Relaxed structures: R-3m NaN3(01-12) on Pnnm FeSe2(001)

4 cells of NaN3(01-12) on 3 of FeSe2(001), with [01-1-1] along [010]; the film is strained by +4.8% and +0.7% in the plane and −2.7% along its normal. The learned potential PET-MAD placed the film on the substrate, for up to three pairs of terminations. DFT then relaxed up to 6 Å on each side of the interface, with the rest of the substrate held and the rest of the film rigid, and the same atoms of each slab alone.

The interface (39 Fe, 84 N, 28 Na and 78 Se atoms), relaxed in r2SCAN+rVV10:
229
Lattice="0 5.745 0 -14.3111 0 0 0 0 56" pbc="T T F"
Se -13.353 2.055 7.531
Se -8.583 2.055 7.531
Se -3.813 2.055 7.531
Se -10.499 3.684 7.524
Se -5.728 3.684 7.524
Se -0.958 3.684 7.524
Fe -9.541 5.743 7.819
Fe -4.77 5.743 7.819
Fe 0 5.743 7.819
Fe -11.924 2.871 9.313
Fe -7.154 2.871 9.313
Fe -2.384 2.871 9.313
Se -10.932 0.778 9.38
Se -6.162 0.778 9.38
Se -1.391 0.778 9.38
Se -12.918 4.964 9.377
Se -8.148 4.964 9.377
Se -3.377 4.964 9.377
Se -13.293 2.126 11.11
Se -8.523 2.126 11.11
Se -3.752 2.126 11.11
Se -10.56 3.62 11.11
Se -5.79 3.62 11.11
Se -1.019 3.62 11.11
Fe -14.308 5.744 11.126
Fe -9.537 5.744 11.126
Fe -4.767 5.744 11.126
Se -10.908 0.75 12.903
Se -6.137 0.75 12.903
Se -1.367 0.75 12.903
Fe -11.926 2.873 12.903
Fe -7.156 2.873 12.903
Fe -2.385 2.873 12.903
Se -12.944 4.995 12.903
Se -8.174 4.995 12.903
Se -3.403 4.995 12.903
Fe -9.541 0 14.689
Fe -4.77 0 14.689
Fe 0 0 14.689
Se -13.293 2.122 14.689
Se -8.523 2.122 14.689
Se -3.752 2.122 14.689
Se -10.559 3.623 14.689
Se -5.788 3.623 14.689
Se -1.018 3.623 14.689
Se -10.908 0.75 16.475
Se -6.137 0.75 16.475
Se -1.367 0.75 16.475
Fe -11.926 2.873 16.475
Fe -7.156 2.873 16.475
Fe -2.385 2.873 16.475
Se -12.944 4.995 16.475
Se -8.174 4.995 16.475
Se -3.403 4.995 16.475
Fe -9.541 0 18.261
Fe -4.77 0 18.261
Fe 0 0 18.261
Se -13.293 2.122 18.261
Se -8.523 2.122 18.261
Se -3.752 2.122 18.261
Se -10.559 3.623 18.261
Se -5.788 3.623 18.261
Se -1.018 3.623 18.261
Se -10.908 0.75 20.046
Se -6.137 0.75 20.046
Se -1.367 0.75 20.046
Fe -11.926 2.873 20.046
Fe -7.156 2.873 20.046
Fe -2.385 2.873 20.046
Se -12.944 4.995 20.046
Se -8.174 4.995 20.046
Se -3.403 4.995 20.046
Fe -9.541 0 21.832
Fe -4.77 0 21.832
Fe 0 0 21.832
Se -13.293 2.122 21.832
Se -8.523 2.122 21.832
Se -3.752 2.122 21.832
Se -10.559 3.623 21.832
Se -5.788 3.623 21.832
Se -1.018 3.623 21.832
Se -10.908 0.75 23.618
Se -6.137 0.75 23.618
Se -1.367 0.75 23.618
Fe -11.926 2.873 23.618
Fe -7.156 2.873 23.618
Fe -2.385 2.873 23.618
Se -12.944 4.995 23.618
Se -8.174 4.995 23.618
Se -3.403 4.995 23.618
Fe -9.539 0.003 25.4
Fe -0.007 0.005 25.395
Se -13.289 2.125 25.406
Se -8.521 2.128 25.404
Se -3.755 2.126 25.402
Se -10.554 3.621 25.408
Se -5.793 3.622 25.402
Se -1.019 3.622 25.404
Fe -4.77 5.743 25.393
Se -10.895 0.757 27.165
Se -6.142 0.753 27.165
Se -1.371 0.756 27.159
Fe -11.924 2.866 27.192
Fe -7.16 2.878 27.186
Fe -2.39 2.87 27.183
Se -12.922 4.995 27.166
Se -8.169 5.005 27.202
Se -3.409 4.996 27.167
Fe -0.026 0.005 28.826
Fe -9.582 0.045 28.896
Fe -4.762 0.003 28.852
Se -13.328 2.105 28.949
Se -5.748 3.617 28.93
Se -0.967 3.604 28.95
Se -3.784 2.14 28.96
Se -8.566 2.153 28.964
Se -10.516 3.624 28.984
N -10.835 0.518 30.35
N -0.858 0.25 30.655
N -4.439 5.512 30.936
N -8.063 5.339 31.107
N -11.11 1.238 31.224
N -0.869 1.182 31.376
Na -2.693 3.736 31.404
Na -13.239 3.565 31.531
N -4.409 0.763 31.587
N -7.958 0.626 31.664
Na -9.529 3.52 31.683
Na -6.263 3.574 31.679
N -11.447 1.966 32.094
N -0.88 2.102 32.097
N -7.863 1.68 32.169
N -4.403 1.769 32.172
N -13.269 4.247 33.902
N -2.618 4.238 33.926
N -9.681 4.128 34.053
N -6.163 4.128 34.051
N -13.298 5.338 34.346
Na -11.505 2.382 34.423
Na -0.795 2.468 34.435
N -9.703 5.238 34.442
N -2.584 5.328 34.367
Na -7.923 2.325 34.486
Na -4.337 2.406 34.465
N -6.141 5.235 34.45
N -9.729 0.599 34.831
N -6.117 0.592 34.848
N -13.329 0.678 34.789
N -2.548 0.671 34.807
N -11.507 2.764 36.866
N -7.929 2.764 36.866
N -4.352 2.764 36.866
N -0.774 2.764 36.866
Na -13.298 1.007 37.25
Na -9.72 1.007 37.25
Na -6.142 1.007 37.25
Na -2.564 1.007 37.25
N -11.508 3.88 37.25
N -7.93 3.88 37.25
N -4.352 3.88 37.25
N -0.775 3.88 37.25
N -11.509 4.996 37.634
N -7.931 4.996 37.634
N -4.353 4.996 37.634
N -0.776 4.996 37.634
N -13.296 1.558 39.642
N -9.718 1.558 39.642
N -6.141 1.558 39.642
N -2.563 1.558 39.642
N -13.297 2.674 40.027
N -9.719 2.674 40.027
N -6.141 2.674 40.027
N -2.564 2.674 40.027
Na -11.509 5.546 40.026
Na -7.931 5.546 40.026
Na -4.353 5.546 40.026
Na -0.775 5.546 40.026
N -13.298 3.791 40.41
N -9.72 3.791 40.41
N -6.142 3.791 40.41
N -2.565 3.791 40.41
N -11.507 0.353 42.418
N -7.929 0.353 42.418
N -4.352 0.353 42.418
N -0.774 0.353 42.418
N -11.508 1.469 42.803
N -7.93 1.469 42.803
N -4.352 1.469 42.803
N -0.775 1.469 42.803
Na -13.298 4.341 42.803
Na -9.72 4.341 42.803
Na -6.142 4.341 42.803
Na -2.564 4.341 42.803
N -11.509 2.585 43.187
N -7.931 2.585 43.187
N -4.353 2.585 43.187
N -0.776 2.585 43.187
N -13.297 4.667 45.292
N -9.719 4.667 45.292
N -6.141 4.667 45.292
N -2.563 4.667 45.292
N -13.303 0.065 45.557
N -9.726 0.065 45.557
N -6.148 0.065 45.557
N -2.57 0.065 45.557
Na -11.515 2.941 45.614
Na -7.938 2.941 45.614
Na -4.36 2.941 45.614
Na -0.782 2.941 45.614
N -13.31 1.207 45.817
N -9.732 1.207 45.817
N -6.155 1.207 45.817
N -2.577 1.207 45.817
N -11.52 3.165 48.147
N -7.943 3.165 48.147
N -4.365 3.165 48.147
N -0.787 3.165 48.147
Na -13.315 1.444 48.284
Na -9.738 1.444 48.284
Na -6.16 1.444 48.284
Na -2.582 1.444 48.284
N -11.525 4.332 48.316
N -7.947 4.332 48.316
N -4.37 4.332 48.316
N -0.792 4.332 48.316
N -11.531 5.489 48.476
N -7.954 5.489 48.476
N -4.376 5.489 48.476
N -0.798 5.489 48.476

The strained slab of R-3m NaN3(01-12) alone (84 N and 28 Na atoms), relaxed in r2SCAN+rVV10:
112
Lattice="0 5.745 0 -14.3111 0 0 0 0 30.24" pbc="T T F"
N -11.509 5.66 6.7
N -7.931 5.66 6.701
N -4.353 5.66 6.701
N -0.775 5.66 6.701
N -11.511 1.075 6.842
N -7.933 1.075 6.842
N -4.355 1.075 6.842
N -0.777 1.075 6.842
Na -13.299 3.964 6.879
Na -9.722 3.964 6.879
Na -6.144 3.964 6.879
Na -2.566 3.964 6.879
N -11.512 2.246 6.99
N -7.935 2.246 6.99
N -4.357 2.246 6.99
N -0.779 2.246 6.99
N -13.301 4.187 9.327
N -9.723 4.187 9.327
N -6.145 4.187 9.327
N -2.567 4.188 9.327
Na -11.514 2.459 9.528
Na -7.937 2.459 9.528
Na -4.359 2.459 9.528
Na -0.781 2.459 9.528
N -13.303 5.334 9.575
N -9.725 5.334 9.575
N -6.148 5.334 9.575
N -2.57 5.334 9.575
N -13.306 0.737 9.823
N -9.728 0.737 9.823
N -6.15 0.737 9.823
N -2.572 0.737 9.823
N -11.511 2.802 11.945
N -7.934 2.802 11.945
N -4.356 2.802 11.945
N -0.778 2.802 11.945
Na -13.302 1.045 12.329
Na -9.724 1.045 12.329
Na -6.146 1.045 12.329
Na -2.568 1.045 12.329
N -11.512 3.918 12.329
N -7.934 3.918 12.329
N -4.357 3.918 12.329
N -0.779 3.918 12.329
N -11.513 5.035 12.713
N -7.935 5.035 12.713
N -4.358 5.035 12.713
N -0.78 5.035 12.713
N -13.3 1.597 14.721
N -9.723 1.597 14.721
N -6.145 1.597 14.721
N -2.567 1.597 14.721
N -13.301 2.713 15.106
N -9.723 2.713 15.106
N -6.146 2.713 15.106
N -2.568 2.713 15.106
Na -11.513 5.585 15.105
Na -7.935 5.585 15.105
Na -4.357 5.585 15.105
Na -0.78 5.585 15.105
N -13.302 3.829 15.489
N -9.724 3.829 15.489
N -6.146 3.829 15.489
N -2.569 3.829 15.489
N -11.511 0.391 17.497
N -7.934 0.391 17.497
N -4.356 0.391 17.497
N -0.778 0.391 17.497
N -11.512 1.507 17.882
N -7.934 1.507 17.882
N -4.357 1.507 17.882
N -0.779 1.507 17.882
Na -13.302 4.379 17.881
Na -9.724 4.379 17.881
Na -6.146 4.379 17.881
Na -2.568 4.379 17.881
N -11.513 2.623 18.266
N -7.935 2.623 18.266
N -4.358 2.623 18.266
N -0.78 2.623 18.266
N -13.301 4.705 20.371
N -9.723 4.705 20.371
N -6.145 4.705 20.371
N -2.568 4.705 20.371
N -13.308 0.104 20.636
N -9.73 0.104 20.636
N -6.152 0.104 20.636
N -2.574 0.104 20.636
Na -11.52 2.98 20.693
Na -7.942 2.98 20.693
Na -4.364 2.98 20.693
Na -0.786 2.98 20.693
N -13.314 1.246 20.896
N -9.737 1.246 20.896
N -6.159 1.246 20.896
N -2.581 1.246 20.896
N -11.524 3.203 23.226
N -7.947 3.203 23.226
N -4.369 3.203 23.226
N -0.791 3.203 23.226
Na -13.32 1.482 23.363
Na -9.742 1.482 23.363
Na -6.164 1.482 23.363
Na -2.586 1.482 23.363
N -11.529 4.371 23.395
N -7.952 4.371 23.395
N -4.374 4.371 23.395
N -0.796 4.371 23.395
N -11.536 5.527 23.555
N -7.958 5.527 23.555
N -4.38 5.527 23.555
N -0.802 5.527 23.555
